Relaxed point defects in Bi2FeCuO6 (R3)

Each is one defect in a periodic cell, named by the atoms that it adds and removes. Nearby atoms may have rearranged, and its site needn't be the most stable one. Unless it was free, the lattice is the bulk crystal's, which may come from another functional.

One O vacancy (Bi16Cu8Fe8O47, net moment 26 μB), relaxed in r2SCAN+U:
79
Lattice="5.5313 9.5804 0 5.5313 -9.5804 0 0 6.387 -9.1244" pbc="T T T"
O 5.235 2.011 -8.869
O 10.048 4.627 -8.89
O 7.261 9.302 -8.867
O 4.371 -0.823 -8.771
O 7.24 -0.233 -8.799
O 7.106 3.931 -8.794
O 1.599 3.989 -8.765
O 4.502 4.602 -8.784
O 8.156 6.738 -8.821
O 2.534 6.783 -8.796
O 4.352 8.756 -8.816
O 5.297 11.572 -8.821
Bi 2.831 1.905 -8.25
Bi 5.645 -2.871 -8.173
Bi 8.395 1.864 -8.191
Bi 5.622 6.719 -8.166
Cu 5.619 3.511 -7.517
Cu 2.873 8.292 -7.504
Cu 8.435 8.289 -7.504
Cu 5.624 13.083 -7.511
O 3.259 0.423 -6.591
O 6.885 2.327 -6.558
O 3.963 3.002 -6.565
O 4.171 -2.422 -6.484
O 6.797 -1.828 -6.486
O 1.359 2.307 -6.549
O 9.512 2.975 -6.531
O 0.457 5.18 -6.493
O 6.009 5.186 -6.502
O 4.174 7.158 -6.521
O 6.786 7.778 -6.497
O 3.208 9.977 -6.522
Bi 5.651 0.316 -5.978
Bi 2.857 5.038 -5.97
Bi 8.382 5.096 -5.941
Bi 5.662 9.853 -5.902
Fe 5.606 -2.896 -5.156
Fe 2.88 1.89 -5.231
Fe 8.411 1.893 -5.165
Fe 5.632 6.695 -5.127
O 1.686 0.694 -4.341
O 7.094 0.806 -4.286
O 4.484 1.362 -4.271
O 2.477 3.552 -4.311
O 8.041 3.585 -4.262
O 4.37 -4.035 -4.201
O 7.262 -3.379 -4.19
O 5.371 -1.221 -4.199
O 9.992 1.316 -4.159
O 4.334 5.542 -4.239
O 7.26 6.164 -4.217
O 5.237 8.352 -4.151
Bi 8.281 -1.412 -3.82
Bi 5.618 3.506 -3.677
Bi 5.606 -6.122 -3.645
Bi 2.895 -1.243 -3.639
Cu 5.68 0.328 -2.955
Cu 2.86 5.094 -2.924
Cu 8.388 5.086 -2.938
Cu 5.629 9.869 -2.909
O 4.092 -5.692 -1.958
O 6.709 -5.003 -1.979
O 1.386 -0.85 -1.958
O 7.187 -0.658 -2.018
O 4.022 -0.218 -1.958
O 0.456 1.951 -1.951
O 6.038 2.007 -1.982
O 4.129 3.92 -1.978
O 6.75 4.547 -1.98
O 3.352 6.992 -2.014
O 3.258 -2.842 -1.896
Bi 5.539 -2.95 -1.408
Bi 2.855 1.886 -1.398
Bi 8.296 1.917 -1.387
Bi 5.668 6.708 -1.416
Fe 5.608 -6.118 -0.613
Fe 8.323 -1.364 -0.556
Fe 2.874 -1.279 -0.582
Fe 5.595 3.525 -0.631
